Relaxed structures from a DFT study of Mg on Ti's site in SrTiO3 (I4/mcm)

They can include metastable forms, forms that only their symmetry keeps from distorting, and reference structures, such as a clean host or a free molecule. Many lattices were held, and may come from another functional. Learned potentials proposed many of the starting structures, and made any amorphous part.

A supercell with the defect (1 Mg, 78 O, 26 Sr and 25 Ti atoms, charge -2), relaxed in r2SCAN:
130
Lattice="11.0356 -5.5178 0 8.2767 8.2767 3.913 -2.7588 2.759 11.7386" pbc="T T T"
Mg 0.001 0 -0.001
Sr 11.041 -2.789 1.946
Sr 2.732 -0.005 1.938
O 11.019 0.004 1.95
O 8.286 -2.732 1.953
O 5.49 0.006 1.96
Sr 8.27 -0.015 1.961
O 2.785 2.78 1.961
Sr 5.515 2.76 1.958
O 9.55 -4.239 3.938
Ti 8.269 -2.763 3.938
O 4.248 -1.487 3.937
O 9.765 -1.483 3.911
O 6.993 -1.273 3.901
O 12.513 -1.281 3.901
Ti 5.508 0 3.915
Ti 11.023 0 3.913
O 15.049 1.249 3.925
O 4.025 1.266 3.92
O 9.547 1.259 3.927
O 1.281 1.478 3.923
O 6.796 1.475 3.896
O 12.308 1.481 3.883
Ti 2.776 2.78 3.91
Ti 8.269 2.766 3.909
Ti 13.774 2.774 3.909
O 4.234 4.006 3.941
O 9.777 4.001 3.938
O 15.278 4.034 3.926
O 7.002 4.22 3.907
O 12.541 4.223 3.91
Ti 10.986 5.545 3.898
Ti 5.536 5.573 3.909
O 9.59 6.732 3.929
O 6.74 6.958 3.904
O 8.259 -2.746 5.842
Sr 8.267 5.549 5.849
Sr 11.029 -2.764 5.863
Sr 2.748 0.005 5.862
O 5.533 0.025 5.866
Sr 8.259 -0.009 5.876
O 11.069 0.013 5.858
Sr 13.794 0 5.865
O 13.789 2.745 5.868
O 2.738 2.76 5.879
Sr 5.518 2.768 5.866
O 8.257 2.752 5.873
Sr 11.033 2.76 5.865
Sr 16.574 2.766 5.856
O 5.527 5.502 5.886
O 11.08 5.507 5.884
Sr 13.794 5.515 5.861
O 8.261 8.268 5.937
O 6.793 -1.462 7.813
O 9.566 -1.26 7.782
Ti 5.507 -0.009 7.834
Ti 11.025 -0.013 7.826
O 7.004 1.287 7.849
O 12.528 1.282 7.828
O 4.241 1.496 7.81
O 9.765 1.488 7.809
O 15.285 1.482 7.819
Ti 2.758 2.756 7.825
Ti 8.271 2.752 7.825
Ti 13.788 2.752 7.823
O 1.278 4.044 7.833
O 6.801 4.038 7.846
O 12.325 4.031 7.844
O 4.036 4.242 7.828
O 9.563 4.238 7.807
O 15.077 4.24 7.794
Ti 5.52 5.524 7.822
Ti 11.032 5.516 7.815
O 9.77 6.985 7.838
Ti 8.282 8.288 7.772
Ti 8.267 -2.777 7.878
O 1.487 1.285 7.859
O 6.995 6.785 7.868
O 8.299 -2.746 9.713
Sr 2.752 -0.008 9.79
O 5.484 0.019 9.769
Sr 8.277 -0.039 9.801
O 11.032 0.019 9.766
Sr -0.025 2.743 9.793
Sr 5.51 2.749 9.783
Sr 11.027 2.744 9.782
O 2.774 2.781 9.786
O 8.308 2.776 9.781
O 13.826 2.764 9.774
Sr 2.755 5.51 9.784
O 5.496 5.514 9.795
Sr 8.284 5.52 9.771
O 11.032 5.503 9.788
Sr 13.797 5.507 9.787
Sr 5.522 8.274 9.784
O 8.305 8.269 9.811
O 9.818 -1.441 11.747
O 6.969 -1.21 11.723
Ti 11.016 -0.057 11.738
O 4.021 1.301 11.744
O 9.556 1.3 11.746
O 1.284 1.49 11.729
O 6.784 1.523 11.713
O 12.323 1.516 11.709
Ti 2.767 2.734 11.74
Ti 8.272 2.743 11.74
Ti 13.774 2.736 11.737
O 15.283 4.042 11.729
O 1.511 4.274 11.729
O 7.018 4.266 11.727
O 12.54 4.26 11.733
Ti 5.52 5.507 11.736
Ti 11.035 5.505 11.734
O 6.798 7.009 11.743
O 12.316 7.014 11.715
Ti 8.274 8.272 11.712
O 7.015 9.765 11.714
Ti 5.557 -0.04 11.753
O 4.255 4.044 11.769
O 9.771 4.048 11.759
O 4.048 6.805 11.753
O 9.571 6.798 11.753
O 13.773 2.74 13.689
Sr 11.033 2.752 13.693
O 5.544 5.522 13.703
Sr 8.272 5.525 13.689
O 11.077 5.522 13.693
Sr 13.817 5.517 13.714
Sr 5.507 8.3 13.705
O 8.279 8.259 13.701
